Relaxed structures: R-3m CaCN2(01-12) on I-42d CuGaS2(110)

2 cells of CaCN2(01-12) on 1 of CuGaS2(110), with [2-201] along [1-11]; the film is strained by +2.3% and −2.8% in the plane and +0.9% along its normal. The learned potential PET-MAD placed the film on the substrate, for up to three pairs of terminations. DFT then relaxed up to 6 Å on each side of the interface, with the rest of the substrate held and the rest of the film rigid, and the same atoms of each slab alone.

The interface (14 C, 14 Ca, 12 Cu, 12 Ga, 28 N and 24 S atoms), relaxed in r2SCAN+rVV10:
104
Lattice="6.4373 0 0 -2.0646 6.0972 0 0 0 56" pbc="T T F"
S 3.248 2.337 7.211
S -1.048 5.406 7.535
Ga 2.928 0.373 8.056
Cu 5.068 3.237 8.064
Cu 2.353 2.87 9.232
S 0.088 2.283 9.443
S 2.195 5.25 9.41
Ga 4.312 6.092 9.408
S 3.263 2.287 11.277
Ga -1.013 3.061 11.287
S -1.018 5.346 11.294
Cu 1.143 6.093 11.272
Cu 0 0 13.163
S 0.029 2.285 13.165
Ga 2.186 3.049 13.163
S 2.218 5.337 13.161
Ga 3.219 0 15.038
S 3.25 2.288 15.04
Cu -1.032 3.049 15.038
S -1.003 5.334 15.037
Ga 0 0 16.914
S 0.031 2.288 16.913
Cu 2.186 3.049 16.914
S 2.216 5.334 16.916
Cu 3.219 0 18.79
S 3.248 2.285 18.788
Ga -1.032 3.049 18.79
S -1.001 5.337 18.792
Cu 0 0 20.666
S 0.029 2.285 20.668
Ga 2.186 3.049 20.666
S 2.218 5.337 20.664
Ga 3.219 0 22.542
S 3.25 2.288 22.543
Cu -1.032 3.049 22.542
S -1.003 5.334 22.54
S 0.034 2.282 24.409
Cu 2.188 3.045 24.421
S 2.222 5.33 24.41
Ga -2.062 6.09 24.422
S 3.251 2.268 26.3
Ga 5.399 3.053 26.268
S -0.972 5.333 26.292
Cu 1.182 6.08 26.285
Ga 2.152 3.2 28.046
S 0.027 2.302 28.143
Cu 4.359 6.077 28.078
S 2.18 5.408 28.2
N 2.803 2.602 29.909
N -1.388 5.645 30.163
Ca 2.986 0.174 30.524
Ca 5.16 3.254 30.532
C 1.965 3.197 30.621
C 6.216 0.199 30.696
N 5.305 0.859 31.19
N 1.115 3.802 31.233
N 4.788 3.503 32.949
N 2.618 0.462 32.956
C 1.73 1.093 33.525
Ca 4.941 1.095 33.535
C 3.903 4.136 33.521
Ca 0.671 4.151 33.563
N 0.843 1.724 34.098
N 3.018 4.767 34.095
N 4.616 1.377 35.936
N 0.365 4.425 35.936
Ca 0.473 1.944 36.498
C 3.69 1.941 36.501
C -0.561 4.99 36.501
Ca 2.659 4.993 36.498
N 2.764 2.507 37.065
N -1.487 5.556 37.065
N 0.259 2.193 38.882
N 2.446 5.241 38.882
C -0.666 2.757 39.448
Ca 2.554 2.76 39.445
Ca -1.697 5.809 39.445
C 1.52 5.806 39.448
N 2.659 0.274 40.012
N 4.845 3.323 40.012
N 2.341 3.009 41.829
N -1.911 6.057 41.829
Ca 2.448 0.528 42.392
C 5.666 0.525 42.395
C 1.415 3.573 42.395
Ca 4.635 3.576 42.392
N 4.74 1.09 42.959
N 0.489 4.139 42.959
N 2.076 0.749 44.805
N 4.262 3.798 44.805
C 1.174 1.387 45.335
C 3.361 4.436 45.335
Ca 4.392 1.387 45.377
Ca 0.141 4.436 45.377
N 0.274 2.025 45.866
N 2.46 5.074 45.866
N 4.133 1.574 47.85
N -0.118 4.623 47.85
Ca 0.034 2.197 48.242
Ca 2.22 5.246 48.242
C 3.193 2.24 48.309
C -1.058 5.289 48.309
N 2.268 2.898 48.746
N -1.983 5.947 48.746

The strained slab of R-3m CaCN2(01-12) alone (14 C, 14 Ca and 28 N atoms), relaxed in r2SCAN+rVV10:
56
Lattice="6.4373 0 0 -2.0646 6.0972 0 0 0 32" pbc="T T F"
N 2.862 2.603 6.748
N -1.389 5.651 6.748
C 6.188 0.216 7.186
Ca 2.909 0.26 7.225
C 1.937 3.264 7.186
Ca 5.096 3.308 7.225
N 5.247 0.889 7.629
N 0.996 3.938 7.629
N 2.677 0.426 9.596
N 4.864 3.475 9.596
C 1.774 1.068 10.124
Ca 4.997 1.067 10.082
Ca 0.746 4.115 10.082
C 3.961 4.117 10.124
N 0.87 1.711 10.649
N 3.057 4.759 10.649
N 4.65 1.361 12.489
N 0.399 4.41 12.489
Ca 0.507 1.929 13.052
C 3.725 1.926 13.055
C -0.526 4.975 13.055
Ca 2.693 4.978 13.052
N 2.798 2.492 13.619
N -1.452 5.54 13.619
N 0.294 2.177 15.436
N 2.48 5.226 15.436
C -0.632 2.742 16.002
Ca 2.588 2.745 15.999
Ca -1.663 5.793 15.999
C 1.555 5.79 16.002
N 2.693 0.259 16.566
N 4.88 3.308 16.566
N 2.375 2.993 18.383
N -1.876 6.042 18.383
Ca 2.483 0.512 18.946
C 5.7 0.509 18.949
C 1.449 3.558 18.949
Ca 4.669 3.561 18.946
N 4.774 1.075 19.512
N 0.523 4.123 19.512
N 2.111 0.734 21.359
N 4.297 3.782 21.359
C 1.209 1.371 21.889
Ca 4.427 1.372 21.93
Ca 0.176 4.42 21.93
C 3.395 4.42 21.889
N 0.308 2.009 22.42
N 2.494 5.058 22.42
N 4.168 1.559 24.404
N -0.083 4.607 24.404
Ca 0.068 2.182 24.796
Ca 2.255 5.231 24.796
C 3.228 2.225 24.863
C -1.023 5.273 24.863
N 2.303 2.883 25.299
N -1.948 5.931 25.299
